Relaxed structures: P63/mmc Zr(10-11) on Fm-3m Pb(111)

4 cells of Zr(10-11) on 7 of Pb(111), with [11-2-3] along [1-21]; the film is strained by +1.1% and −2.6% in the plane and +0.7% along its normal. The learned potential PET-MAD placed the film on the substrate, for up to three pairs of terminations. DFT then relaxed up to 6 Å on each side of the interface, with the rest of the substrate held and the rest of the film rigid, and the same atoms of each slab alone.

The interface (Pb35Zr40), relaxed in r2SCAN+rVV10:
75
Lattice="0 6.0779 0 -12.2817 -3.0389 0 0 0 38.4" pbc="T T F"
Pb -12.27 -1.01 7.184
Pb -8.761 -1.01 7.184
Pb -5.252 -1.01 7.184
Pb -10.516 2.028 7.184
Pb -7.007 2.028 7.184
Pb -3.498 2.028 7.184
Pb -1.743 5.067 7.184
Pb -12.281 -3.037 9.94
Pb -10.526 0.002 9.94
Pb -7.017 0.002 9.94
Pb -3.508 0.002 9.94
Pb -8.771 3.041 9.94
Pb -5.262 3.041 9.94
Pb -1.753 3.041 9.94
Pb -10.527 -2.026 12.864
Pb -8.773 1.013 12.864
Pb -5.264 1.013 12.864
Pb -1.754 1.013 12.864
Pb -7.018 4.052 12.864
Pb -3.509 4.052 12.864
Pb 0 4.052 12.864
Pb -8.782 -1.002 15.599
Pb -5.213 -1.038 15.676
Pb -10.392 2.051 15.71
Pb -3.505 2.115 15.702
Pb -0.006 2.121 15.678
Pb -1.59 5.148 15.744
Pb -6.935 2.021 15.751
Pb -7.639 -1.369 18.607
Pb -10.943 -0.929 18.684
Pb -4.008 -0.287 18.759
Pb -2.366 2.614 18.768
Pb -9.808 2.082 18.934
Pb -0.782 5.645 18.913
Pb -6.59 1.642 18.974
Zr -5.852 -0.961 21.21
Zr -8.962 -0.099 21.178
Zr -12.047 0.594 21.189
Zr -2.801 4.32 21.299
Zr -1.841 1.226 21.532
Zr -4.881 2.043 21.504
Zr -8.001 2.877 21.547
Zr -11.048 -2.502 21.556
Zr -6.985 0.642 23.613
Zr -10.04 1.428 23.633
Zr -3.942 -0.123 23.658
Zr -0.846 5.224 23.658
Zr -9.197 -1.623 23.987
Zr -12.268 -0.87 23.976
Zr -3.055 2.877 24
Zr -6.115 3.652 23.979
Zr -2.03 0.806 26.105
Zr -5.101 1.566 26.105
Zr -8.171 2.325 26.105
Zr -11.242 3.085 26.105
Zr -7.333 -0.717 26.469
Zr -10.404 0.043 26.469
Zr -1.192 3.841 26.469
Zr -4.263 4.601 26.469
Zr -9.367 -2.061 28.572
Zr -0.155 1.738 28.572
Zr -3.226 2.498 28.572
Zr -6.296 3.258 28.572
Zr -2.338 -0.559 29.001
Zr -5.409 0.201 29.001
Zr -8.479 0.961 29.001
Zr -11.55 1.721 29.001
Zr -7.495 -1.236 30.973
Zr -10.565 -0.476 30.973
Zr -1.354 3.323 30.973
Zr -4.424 4.082 30.973
Zr -0.443 0.33 31.275
Zr -3.514 1.089 31.275
Zr -6.584 1.849 31.275
Zr -9.655 2.609 31.275

The strained slab of P63/mmc Zr(10-11) alone (Zr40), relaxed in r2SCAN+rVV10:
40
Lattice="0 6.0779 0 -12.2817 -3.0389 0 0 0 23.04" pbc="T T F"
Zr -5.753 -0.931 6.514
Zr -8.826 -0.169 6.513
Zr -11.893 0.586 6.516
Zr -2.684 4.389 6.512
Zr -11.028 -2.419 6.849
Zr -4.888 2.142 6.85
Zr -1.817 1.383 6.853
Zr -7.957 2.903 6.852
Zr -3.901 -0.077 8.834
Zr -6.972 0.681 8.833
Zr -10.042 1.444 8.834
Zr -0.831 5.239 8.833
Zr -9.184 -1.6 9.223
Zr -12.254 -0.844 9.224
Zr -3.044 2.958 9.223
Zr -6.113 3.716 9.224
Zr -1.995 0.868 11.342
Zr -5.065 1.628 11.342
Zr -8.136 2.388 11.342
Zr -11.206 3.147 11.342
Zr -7.298 -0.655 11.707
Zr -10.369 0.105 11.707
Zr -1.157 3.904 11.707
Zr -4.228 4.664 11.707
Zr -9.332 -1.998 13.81
Zr -0.12 1.801 13.81
Zr -3.191 2.56 13.81
Zr -6.261 3.32 13.81
Zr -2.303 -0.496 14.238
Zr -5.374 0.264 14.238
Zr -8.444 1.023 14.238
Zr -11.515 1.783 14.238
Zr -7.46 -1.173 16.211
Zr -10.53 -0.413 16.211
Zr -1.319 3.385 16.211
Zr -4.389 4.145 16.211
Zr -0.408 0.392 16.513
Zr -3.478 1.152 16.513
Zr -6.549 1.912 16.513
Zr -9.619 2.671 16.513
